Relaxed structures from a DFT study of a vacancy of C next to a vacancy of Si in SiC (F-43m)

They can include metastable forms and reference structures, such as a clean host or a free molecule. Learned potentials proposed many of the starting structures, and made any amorphous part.

A periodic cell (127 C and 127 Si atoms, charge +1, net moment 1 μB), relaxed in DD-r2SCAN (15.3% exact exchange):
254
Lattice="-8.6887 8.6887 8.6887 8.6887 -8.6887 8.6887 8.6887 8.6887 -8.6887" pbc="T T T"
Si 8.681 6.52 -6.508
Si 6.514 8.689 -6.516
C 7.603 5.43 -5.431
C 11.945 5.429 -5.429
C 5.43 7.604 -5.43
C 9.775 7.6 -5.432
Si 4.344 4.345 -4.345
Si 8.688 4.346 -4.34
Si 6.514 6.518 -4.343
Si 4.343 8.688 -4.343
C 3.258 3.258 -3.259
C 7.604 3.262 -3.259
C 11.948 3.258 -3.257
C 5.43 5.431 -3.259
C 9.775 5.432 -3.257
C 3.258 7.602 -3.258
C 7.601 7.604 -3.258
C 5.428 9.777 -3.256
C 3.264 11.966 -3.234
Si 4.347 2.176 -2.174
Si 8.694 2.179 -2.174
Si 13.033 2.17 -2.17
Si 6.516 4.345 -2.172
Si 10.862 4.346 -2.17
Si 4.344 6.515 -2.172
Si 8.687 6.518 -2.17
Si 2.171 8.683 -2.172
Si 6.514 8.688 -2.171
Si 4.342 10.853 -2.171
C 3.256 1.093 -1.082
C 7.612 1.098 -1.087
C 11.946 1.085 -1.086
C 1.085 3.26 -1.085
C 5.43 3.259 -1.085
C 9.777 3.262 -1.086
C 3.259 5.43 -1.087
C 7.602 5.431 -1.086
C 1.086 7.602 -1.087
C 5.43 7.602 -1.086
C 3.256 9.774 -1.084
C 7.593 9.782 -1.085
C 1.083 11.942 -1.068
C 5.402 11.968 -1.092
C 1.11 16.264 -1.091
Si 0.003 -0.004 0.009
Si 4.335 0.015 -0.001
Si 8.687 0.001 -0.002
Si 2.171 2.18 0.002
Si 6.517 2.174 0
Si 10.86 2.172 -0.002
Si -0.001 4.346 0
Si 4.345 4.345 0.001
Si 8.688 4.345 -0.001
Si 2.174 6.515 -0.002
Si 6.516 6.515 0.001
Si 4.344 8.683 0.001
Si 2.165 10.842 0.007
Si 6.511 10.863 0.009
Si 4.33 12.999 0.034
Si 2.14 15.195 0.037
C 7.604 -1.088 1.091
C 11.945 -1.084 1.088
C 1.088 1.083 1.084
C 5.427 1.095 1.096
C 9.774 1.087 1.088
C 14.119 1.082 1.084
C -1.085 3.256 1.085
C 3.257 3.261 1.088
C 7.603 3.259 1.089
C 11.946 3.256 1.084
C 1.089 5.431 1.083
C 5.433 5.43 1.09
C 9.774 5.43 1.085
C 3.259 7.602 1.086
C 7.601 7.603 1.087
C 1.083 9.77 1.089
C 5.427 9.776 1.086
C -1.09 11.945 1.089
C 3.24 11.942 1.091
C 1.083 14.102 1.091
C -1.084 16.288 1.085
Si 4.342 -2.173 2.18
Si 8.69 -2.173 2.173
Si 13.031 -2.171 2.173
Si 2.163 -0.003 2.171
Si 6.515 0.001 2.171
Si 10.858 0.001 2.174
Si -0.002 2.173 2.174
Si 4.342 2.178 2.177
Si 8.687 2.171 2.172
Si 13.031 2.168 2.166
Si -2.172 4.345 2.171
Si 2.171 4.346 2.173
Si 6.519 4.343 2.176
Si 10.86 4.343 2.165
Si 0.006 6.518 2.165
Si 4.345 6.515 2.174
Si 8.689 6.515 2.17
Si 2.173 8.684 2.174
Si 6.518 8.687 2.175
Si -0.002 10.859 2.174
Si 4.348 10.853 2.181
Si 2.165 13.026 2.192
C 14.116 3.249 3.25
C -1.077 5.431 3.247
C 11.946 -3.258 3.258
C 5.428 -1.088 3.256
C 9.774 -1.086 3.26
C -1.087 1.085 3.258
C 3.257 1.079 3.252
C 7.602 1.086 3.259
C 11.946 1.092 3.265
C 1.085 3.257 3.258
C 5.43 3.261 3.263
C 9.777 3.26 3.262
C 3.257 5.431 3.26
C 7.611 5.431 3.268
C 11.945 5.426 3.252
C 1.088 7.603 3.257
C 5.432 7.602 3.26
C 9.773 7.599 3.257
C -1.085 9.777 3.256
C 3.257 9.774 3.259
C 1.083 11.944 3.263
C 5.427 11.947 3.257
Si 4.344 -4.345 4.35
Si 2.171 -2.172 4.35
Si 6.514 -2.173 4.345
Si 10.86 -2.174 4.344
Si -0.002 0.001 4.346
Si 4.343 -0.001 4.345
Si 8.686 -0.002 4.343
Si -2.174 2.173 4.344
Si 2.169 2.17 4.343
Si 6.514 2.171 4.344
Si 10.852 2.173 4.347
Si -0.002 4.346 4.343
Si 4.342 4.346 4.346
Si 8.692 4.336 4.349
Si 13.024 4.345 4.329
Si -2.16 6.54 4.328
Si 2.171 6.517 4.345
Si 6.517 6.516 4.347
Si 10.872 6.504 4.337
Si -4.316 8.703 4.33
Si 0.005 8.693 4.34
Si 4.345 8.686 4.347
Si -2.167 10.87 4.339
Si 2.173 10.86 4.349
C -3.147 5.328 5.304
C 7.601 -5.431 5.431
C 5.43 -3.258 5.431
C 9.772 -3.259 5.428
C 3.258 -1.086 5.431
C 7.601 -1.087 5.429
C 1.085 1.084 5.431
C 5.43 1.086 5.43
C 9.775 1.088 5.434
C -1.085 3.253 5.433
C 3.256 3.257 5.429
C 7.605 3.259 5.434
C 1.083 5.431 5.43
C 5.43 5.431 5.432
C -1.081 7.609 5.424
C 3.257 7.603 5.43
C 7.607 7.6 5.433
C -3.251 9.786 5.423
C 1.088 9.776 5.43
C 5.432 9.773 5.431
C 9.799 5.435 5.458
Si 8.689 -6.514 6.518
Si 6.516 -4.345 6.518
Si 10.86 -4.344 6.515
Si 4.344 -2.172 6.518
Si 8.687 -2.174 6.516
Si 2.172 0 6.518
Si 6.514 -0.002 6.515
Si 0.002 2.171 6.518
Si 4.342 2.172 6.516
Si 8.681 2.164 6.513
Si 2.17 4.344 6.516
Si 6.512 4.344 6.517
Si 10.828 4.308 6.526
Si -2.169 4.351 6.524
Si -0.001 6.52 6.514
Si 4.342 6.517 6.516
Si 8.683 6.514 6.519
Si -6.505 8.696 6.53
Si -2.16 8.706 6.493
Si 2.171 8.689 6.517
Si 6.517 8.686 6.518
C 5.433 -5.434 7.603
C 3.259 -3.257 7.603
C 7.602 -3.258 7.602
C 1.083 -1.083 7.604
C 5.43 -1.085 7.603
C 3.257 1.086 7.603
C 7.603 1.087 7.603
C 1.085 3.258 7.603
C 5.429 3.259 7.601
C -1.087 5.43 7.604
C 3.256 5.432 7.601
C 7.603 5.429 7.604
C 1.083 7.603 7.602
C 5.43 7.602 7.602
C -3.147 7.729 7.705
Si 6.519 -6.52 8.69
Si 4.345 -4.345 8.689
Si 2.171 -2.171 8.689
Si 6.516 -2.172 8.688
Si -0.003 0.002 8.691
Si 4.344 0.001 8.688
Si 8.688 -0.004 8.687
Si 2.172 2.173 8.689
Si 6.512 2.172 8.687
Si 0.003 4.344 8.689
Si 4.342 4.347 8.687
Si 8.671 4.338 8.695
Si -2.169 6.509 8.682
Si 2.17 6.518 8.689
Si 6.512 6.517 8.689
Si 4.342 8.687 8.688
C 5.43 -3.259 9.775
C 3.258 -1.086 9.775
C 7.604 -1.085 9.771
C 1.084 1.087 9.775
C 5.431 1.089 9.771
C -1.091 3.26 9.773
C 3.257 3.262 9.772
C -3.287 5.436 9.754
C 1.085 5.43 9.775
C 5.429 5.432 9.774
C -5.425 7.578 9.756
Si 4.347 -2.17 10.857
Si 2.175 0.001 10.861
Si 6.521 0.005 10.852
Si 0 2.171 10.862
Si 4.346 2.179 10.854
Si -2.177 4.336 10.858
Si 2.172 4.344 10.861
Si 6.512 4.347 10.861
C 5.437 -1.079 11.935
C -1.086 1.085 11.948
C 3.261 1.095 11.938
C 1.084 3.258 11.947
C 5.431 3.262 11.945
C -1.095 5.43 11.94
Si 0.004 -0.002 13.035
Si -2.171 2.17 13.035
Si 2.175 2.172 13.033
Si -0.003 4.342 13.031
C 3.173 -0.976 14.009
C 1.085 1.087 14.123
C -1.078 1.077 16.291

A periodic cell (127 C and 127 Si atoms, net moment 2 μB), relaxed in DD-r2SCAN (15.3% exact exchange):
254
Lattice="-8.6887 8.6887 8.6887 8.6887 -8.6887 8.6887 8.6887 8.6887 -8.6887" pbc="T T T"
Si 6.515 8.69 -6.514
Si 4.345 4.346 -4.345
Si 8.691 4.343 -4.344
Si 6.52 6.519 -4.347
Si 4.345 8.689 -4.341
C 3.259 3.259 -3.258
C 7.6 3.258 -3.257
C 11.947 3.258 -3.259
C 5.433 5.431 -3.261
C 9.774 5.431 -3.257
C 3.257 7.602 -3.259
C 7.603 7.603 -3.259
C 5.423 9.773 -3.261
C 3.264 11.975 -3.233
Si 4.344 2.176 -2.172
Si 13.032 2.172 -2.174
Si 2.173 4.347 -2.17
Si 6.516 4.345 -2.172
Si 10.86 4.342 -2.174
Si 4.346 6.519 -2.172
Si 8.689 6.517 -2.172
Si 2.176 8.688 -2.168
Si 6.516 8.695 -2.168
Si 4.349 10.872 -2.141
C 3.256 1.086 -1.087
C 11.946 1.086 -1.086
C 1.086 3.259 -1.084
C 5.43 3.258 -1.085
C 9.772 3.255 -1.087
C 3.259 5.431 -1.084
C 7.602 5.43 -1.086
C 1.085 7.602 -1.086
C 5.43 7.603 -1.086
C 3.257 9.771 -1.087
C 1.11 11.975 -1.079
Si 4.342 0.001 -0.001
Si 13.03 0.001 0.002
Si 2.171 2.176 0.001
Si 6.514 2.17 0
Si 10.86 2.172 -0.001
Si -0.002 4.346 0.002
Si 4.344 4.346 0.001
Si 8.687 4.343 -0.002
Si 2.172 6.519 0.002
Si 6.516 6.518 0
Si 0.003 8.689 0.001
Si 4.347 8.693 0.004
Si 2.203 10.872 0.006
C 11.946 -1.083 1.089
C 1.087 1.083 1.084
C 5.427 1.081 1.084
C 9.775 1.088 1.086
C 14.118 1.087 1.088
C -1.087 3.259 1.088
C 3.258 3.258 1.086
C 7.601 3.256 1.086
C 11.947 3.258 1.087
C 1.083 5.431 1.089
C 5.431 5.43 1.087
C 9.775 5.429 1.086
C 3.258 7.603 1.087
C 7.604 7.6 1.087
C 1.083 9.773 1.08
C 5.436 9.766 1.093
C -1.082 11.949 1.084
C 1.11 14.113 1.058
C -1.084 16.29 1.084
C 3.196 11.865 1.168
Si 13.031 -2.172 2.173
Si 2.168 -0.009 2.166
Si 6.514 -0.009 2.171
Si 10.858 0.003 2.176
Si -0.002 2.173 2.175
Si 4.343 2.17 2.17
Si 8.687 2.17 2.172
Si 13.032 2.174 2.175
Si -2.175 4.345 2.175
Si 2.171 4.345 2.173
Si 6.514 4.343 2.171
Si 10.86 4.344 2.169
Si -0.004 6.519 2.176
Si 4.343 6.518 2.172
Si 8.686 6.516 2.168
Si -2.17 8.69 2.172
Si 2.175 8.695 2.173
Si 6.516 8.688 2.173
Si 0.009 10.862 2.171
Si 4.356 10.868 2.165
Si -2.17 13.033 2.17
Si 2.203 13.028 2.162
Si 0.008 15.209 2.166
C 3.258 1.077 3.25
C -1.078 14.119 3.25
C 3.257 -3.257 3.262
C 7.61 -3.264 3.267
C 11.946 -3.258 3.258
C 1.089 -1.089 3.254
C 5.423 -1.084 3.26
C 9.774 -1.085 3.259
C 14.118 -1.087 3.256
C -1.087 1.087 3.259
C 7.601 1.085 3.258
C 11.946 1.095 3.267
C -3.261 3.261 3.263
C 1.086 3.258 3.256
C 5.43 3.256 3.258
C 9.775 3.261 3.261
C -1.095 5.431 3.267
C 3.258 5.43 3.258
C 7.602 5.43 3.259
C -3.262 7.601 3.261
C 1.084 7.603 3.259
C 5.431 7.6 3.26
C -1.086 9.775 3.258
C 3.264 9.766 3.267
C -3.257 11.947 3.258
C 1.083 11.954 3.26
Si 8.691 -4.344 4.347
Si 2.176 -2.176 4.345
Si 6.516 -2.176 4.338
Si 10.86 -2.172 4.345
Si -0.001 0 4.345
Si 4.345 -0.003 4.344
Si 8.688 0 4.345
Si 2.169 2.168 4.342
Si 6.515 2.17 4.344
Si -0.001 4.343 4.348
Si 4.342 4.343 4.344
Si 8.682 4.341 4.339
Si 2.172 6.517 4.345
Si 6.511 6.516 4.343
Si 0 8.689 4.345
Si 4.343 8.686 4.347
Si -2.17 10.861 4.344
Si 2.175 10.86 4.338
Si -2.174 2.174 4.354
Si 10.856 2.179 4.353
Si -2.18 6.521 4.353
C 7.604 -5.431 5.434
C 5.43 -3.259 5.43
C 9.778 -3.259 5.434
C 3.257 -1.085 5.431
C 7.603 -1.085 5.43
C 1.085 1.085 5.429
C 5.43 1.088 5.431
C 9.777 1.09 5.434
C -1.085 3.265 5.428
C 3.257 3.255 5.428
C 7.605 3.261 5.432
C 1.086 5.431 5.43
C 5.429 5.429 5.431
C 9.77 5.448 5.427
C -1.091 7.599 5.434
C 3.258 7.599 5.434
C 7.597 7.606 5.428
C -3.262 9.772 5.432
C 1.084 9.774 5.43
C 5.431 9.773 5.434
C -3.287 5.424 5.455
Si 8.686 -6.512 6.517
Si 6.516 -4.344 6.515
Si 4.346 -2.172 6.514
Si 8.689 -2.172 6.516
Si 2.171 -0.001 6.517
Si 6.52 0.003 6.514
Si -0.007 2.172 6.52
Si 4.343 2.172 6.517
Si 8.697 2.179 6.513
Si -2.184 4.339 6.548
Si 2.169 4.342 6.517
Si 6.512 4.344 6.517
Si 10.835 4.362 6.492
Si -4.363 6.541 6.492
Si 0 6.512 6.521
Si 4.341 6.515 6.519
Si 8.671 6.523 6.51
Si -2.18 8.68 6.513
Si 2.172 8.688 6.516
Si 6.511 8.691 6.517
Si -0.004 10.857 6.514
C -3.177 3.177 7.542
C 7.602 -7.603 7.603
C 5.431 -5.431 7.603
C 3.259 -3.26 7.602
C 7.602 -3.258 7.603
C 1.089 -1.09 7.603
C 5.433 -1.083 7.602
C -1.078 1.078 7.609
C 3.258 1.086 7.603
C 7.611 1.095 7.603
C 1.085 3.258 7.603
C 5.43 3.258 7.603
C -1.083 5.432 7.602
C 3.257 5.429 7.604
C 7.602 5.432 7.601
C -3.287 7.578 7.609
C 1.086 7.603 7.602
C 5.429 7.602 7.605
C -1.095 9.766 7.603
Si 8.682 -8.683 8.692
Si 6.514 -6.515 8.69
Si 4.344 -4.345 8.687
Si 2.173 -2.174 8.687
Si 6.516 -2.172 8.688
Si 0.002 -0.002 8.689
Si 4.345 0.001 8.687
Si -2.18 2.18 8.701
Si 2.17 2.172 8.688
Si 6.518 2.174 8.688
Si -0.005 4.341 8.693
Si 4.342 4.344 8.69
Si 8.687 4.346 8.687
Si -6.542 6.541 8.671
Si -2.184 6.485 8.694
Si 2.169 6.516 8.691
Si 6.513 6.517 8.689
Si -0.001 8.685 8.69
C -5.425 7.578 9.747
C 5.43 -3.259 9.775
C 3.259 -1.087 9.774
C 7.6 -1.087 9.775
C 1.088 1.084 9.776
C 5.432 1.087 9.775
C -1.078 3.252 9.781
C 3.258 3.258 9.776
C 1.085 5.43 9.776
C 5.43 5.43 9.775
C -1.085 7.605 9.768
C -3.177 5.492 9.857
Si 4.344 -2.172 10.858
Si 2.172 0.002 10.856
Si 0 2.172 10.861
Si 4.345 2.174 10.859
Si -2.18 4.332 10.853
Si 2.17 4.345 10.861
Si -4.339 6.485 10.85
Si -0.007 6.513 10.862
C 3.256 -3.257 11.947
C 1.082 -1.083 11.943
C -1.085 1.085 11.949
C 3.258 1.086 11.948
C 1.088 3.257 11.949
C -3.252 3.252 11.955
Si 4.342 -4.343 13.032
Si 2.165 -2.165 13.016
Si -0.004 0.004 13.03
Si 4.347 0.006 13.027
Si -2.173 2.172 13.034
Si 2.172 2.177 13.031
Si -4.341 4.341 13.029
C 3.24 -1.082 14.115
C 1.082 1.091 14.116
Si 2.165 0.017 15.198
C 1.081 -1.082 16.274

A periodic cell (127 C and 127 Si atoms, charge -1, net moment 1 μB), relaxed in DD-r2SCAN (15.3% exact exchange):
254
Lattice="-8.6887 8.6887 8.6887 8.6887 -8.6887 8.6887 8.6887 8.6887 -8.6887" pbc="T T T"
Si 6.516 8.688 -6.516
C 7.604 5.43 -5.431
C 5.431 7.603 -5.43
Si 4.341 4.346 -4.341
Si 6.516 6.52 -4.345
Si 10.86 6.515 -4.341
Si 8.685 8.689 -4.344
Si 6.503 10.862 -4.346
C 3.255 3.256 -3.255
C 7.6 3.257 -3.258
C 11.946 3.258 -3.257
C 5.429 5.432 -3.258
C 9.774 5.429 -3.257
C 3.257 7.607 -3.258
C 7.605 7.601 -3.256
C 5.438 9.773 -3.25
Si 4.342 2.171 -2.172
Si 8.688 2.172 -2.173
Si 13.032 2.172 -2.171
Si 6.514 4.346 -2.173
Si 10.859 4.343 -2.17
Si 4.341 6.525 -2.174
Si 8.687 6.517 -2.171
Si 6.509 8.694 -2.177
Si 4.288 10.907 -2.211
C 11.946 1.086 -1.086
C 1.088 3.256 -1.089
C 5.428 3.257 -1.087
C 9.772 3.257 -1.086
C 3.255 5.432 -1.088
C 7.6 5.431 -1.086
C 11.945 5.428 -1.086
C 1.086 7.607 -1.087
C 5.427 7.607 -1.085
C 3.253 9.789 -1.09
C 1.113 16.258 -1.09
Si 2.132 10.907 -0.055
Si 4.349 0.006 0.005
Si 8.693 0.001 0.002
Si 13.033 -0.001 0.002
Si 2.172 2.171 -0.001
Si 6.517 2.174 0
Si 10.862 2.172 0.004
Si 0.003 4.346 -0.003
Si 4.34 4.347 -0.003
Si 8.687 4.345 0.002
Si 13.034 4.342 0.004
Si 2.169 6.525 -0.003
Si 6.511 6.521 -0.002
Si 10.858 6.516 0.003
Si 4.329 8.706 -0.014
Si 8.682 8.693 0
Si 6.5 10.873 -0.003
Si 0.007 17.362 0.006
C 7.606 -1.084 1.089
C 1.09 1.079 1.084
C 5.431 1.086 1.088
C 9.774 1.084 1.084
C 14.122 1.084 1.085
C -1.076 3.258 1.078
C 3.256 3.257 1.084
C 7.6 3.256 1.084
C 11.947 3.257 1.086
C 1.086 5.432 1.086
C 5.424 5.43 1.081
C 9.773 5.43 1.085
C -1.086 7.603 1.087
C 3.258 7.607 1.084
C 7.599 7.605 1.085
C 1.094 9.773 1.094
C 5.424 9.783 1.081
C -1.105 11.957 1.106
C 3.247 11.977 1.063
C 1.098 14.11 1.079
C -1.084 16.285 1.086
Si 4.35 -2.169 2.188
Si 8.694 -2.169 2.178
Si 13.032 -2.17 2.174
Si 2.168 -0.002 2.176
Si 6.522 0.004 2.178
Si 10.865 0.003 2.175
Si -0.002 2.17 2.171
Si 4.344 2.174 2.174
Si 8.694 2.173 2.177
Si 13.034 2.172 2.184
Si 2.171 4.346 2.171
Si 6.511 4.344 2.167
Si 10.859 4.341 2.18
Si -0.002 6.52 2.173
Si 4.341 6.521 2.167
Si 8.686 6.513 2.175
Si -2.172 8.688 2.172
Si 2.166 8.694 2.165
Si 6.512 8.692 2.168
Si -0.003 10.862 2.159
Si 4.34 10.873 2.157
Si 2.169 13.033 2.172
Si 0.003 15.203 2.168
C 11.94 1.079 3.247
C -3.239 3.269 3.24
C 7.59 5.426 3.247
C 3.259 -3.257 3.261
C 7.601 -3.258 3.258
C 11.944 -3.257 3.261
C 1.087 -1.088 3.258
C 5.433 -1.084 3.263
C 9.773 -1.084 3.259
C -1.084 1.085 3.257
C 3.257 1.082 3.257
C 7.602 1.087 3.259
C 1.086 3.257 3.257
C 5.427 3.256 3.256
C 9.772 3.254 3.251
C -1.087 5.43 3.26
C 3.258 5.431 3.256
C -3.26 7.597 3.261
C 1.088 7.601 3.262
C 5.428 7.605 3.256
C -1.088 9.774 3.261
C 3.257 9.784 3.25
C 7.602 9.774 3.258
C -3.267 11.946 3.269
C 1.086 11.948 3.257
Si 4.344 -4.344 4.347
Si 8.69 -4.345 4.346
Si 10.861 -2.164 4.347
Si 4.345 0.001 4.35
Si 13.03 0.015 4.345
Si 2.17 2.172 4.345
Si -0.003 4.343 4.344
Si 4.346 4.345 4.343
Si 8.687 4.321 4.344
Si -2.177 6.514 4.348
Si 2.172 6.517 4.343
Si 6.518 6.513 4.343
Si 10.868 6.488 4.34
Si 0 8.689 4.341
Si 4.344 8.693 4.339
Si 8.688 8.678 4.345
Si -2.174 10.859 4.343
Si 2.171 10.863 4.341
Si 6.515 10.859 4.343
Si -0.001 13.032 4.342
Si 6.521 -2.169 4.351
Si 8.698 0.015 4.355
Si 6.52 2.173 4.351
Si 10.886 2.214 4.381
Si 12.999 4.31 4.366
Si -4.339 8.673 4.352
C 9.658 5.531 5.314
C 5.431 -3.26 5.432
C 9.773 -3.257 5.43
C 3.256 -1.087 5.432
C 7.603 -1.084 5.43
C 1.084 1.086 5.431
C 5.427 1.084 5.43
C 9.774 1.095 5.431
C 12.002 3.227 5.363
C -1.088 3.259 5.431
C 3.258 3.257 5.429
C 7.595 3.254 5.429
C -3.266 5.421 5.444
C 1.087 5.429 5.43
C 5.428 5.43 5.429
C -1.087 7.6 5.432
C 3.258 7.605 5.428
C 7.596 7.606 5.436
C -3.261 9.768 5.435
C 1.086 9.775 5.429
C 5.428 9.777 5.43
C -5.435 7.57 5.458
Si 6.519 -4.345 6.519
Si 10.859 -4.342 6.516
Si 4.343 -2.174 6.52
Si 8.691 -2.164 6.518
Si 2.171 0.001 6.519
Si 6.519 0.003 6.522
Si 10.858 0.022 6.514
Si -0.004 2.174 6.516
Si 4.348 2.172 6.518
Si 8.725 2.214 6.542
Si -2.173 4.344 6.514
Si 2.173 4.343 6.516
Si 6.524 4.341 6.516
Si -4.318 6.513 6.527
Si 0.003 6.515 6.516
Si 4.346 6.516 6.515
Si 8.683 6.488 6.525
Si -6.515 8.678 6.519
Si -2.169 8.687 6.513
Si 2.173 8.69 6.516
Si 6.513 8.685 6.516
C 5.434 -5.434 7.603
C 7.605 -3.257 7.601
C 1.083 -1.084 7.603
C 5.426 -1.09 7.601
C -1.095 1.096 7.603
C 3.258 1.086 7.603
C 7.591 1.079 7.596
C -3.282 3.289 7.592
C 1.086 3.258 7.603
C 5.43 3.257 7.604
C -1.084 5.431 7.604
C 3.258 5.428 7.601
C 7.593 5.429 7.611
C -3.258 7.598 7.615
C 1.087 7.602 7.601
C 5.428 7.602 7.604
C -5.43 9.769 7.604
C -1.088 9.771 7.603
C 7.612 9.763 7.602
C 9.706 3.227 7.658
Si 6.521 -6.522 8.691
Si 6.517 -2.17 8.688
Si 4.346 -0.001 8.689
Si 8.689 0.015 8.686
Si 2.173 2.172 8.689
Si 6.527 2.172 8.69
Si 0.002 4.345 8.689
Si 4.348 4.342 8.69
Si 8.709 4.31 8.655
Si -4.336 4.362 8.698
Si -6.507 6.512 8.716
Si -2.158 6.52 8.695
Si 2.175 6.515 8.688
Si 6.515 6.507 8.688
C 5.435 -3.258 9.77
C 3.259 -1.087 9.773
C 1.085 1.089 9.773
C 5.428 1.084 9.778
C -1.09 3.261 9.773
C 3.258 3.255 9.779
C -3.259 5.445 9.775
C 1.086 5.429 9.777
C 5.425 5.431 9.78
C -5.418 7.598 9.776
C 3.256 7.598 9.771
Si 6.52 -4.349 10.856
Si 4.343 -2.181 10.86
Si 2.171 -0.003 10.858
Si -0.002 2.171 10.861
Si 4.346 2.167 10.866
Si -2.171 4.342 10.863
Si 2.174 4.344 10.864
Si 6.511 4.34 10.865
C 3.266 -3.26 11.938
C 1.091 -1.083 11.941
C -3.261 3.261 11.944
C 1.086 3.255 11.949
C 3.257 1.074 11.957
Si 2.172 2.166 13.036
C 1.089 1.076 14.122
C -1.085 3.255 14.119
Si 0.003 2.166 15.206
